Relaxed crystal structures

Mg3In2Se6 (Cc), relaxed in r2SCAN:
{"group": "Cc", "cell": {"a": 7.251, "b": 12.535, "c": 13.614, "beta": 89.53}, "sites": [["In", "4a", 0, -0.0028, 0], ["Mg", "4a", -0.0091, 0.6683, 0.0049], ["In", "4a", 0.3173, 0.3322, 0.2662], ["Mg", "4a", 0.3397, -0.0042, 0.2673], ["Mg", "4a", 0.3338, 0.6739, 0.2687], ["Se", "4a", -0.0006, 0.0019, 0.2], ["Se", "4a", -0.0034, 0.3333, 0.1906], ["Se", "4a", 0.0006, 0.6668, 0.1979], ["Se", "4a", 0.3419, 0.0081, 0.4538], ["Se", "4a", 0.3396, 0.3228, 0.4559], ["Se", "4a", 0.3091, 0.6661, 0.4546]]}
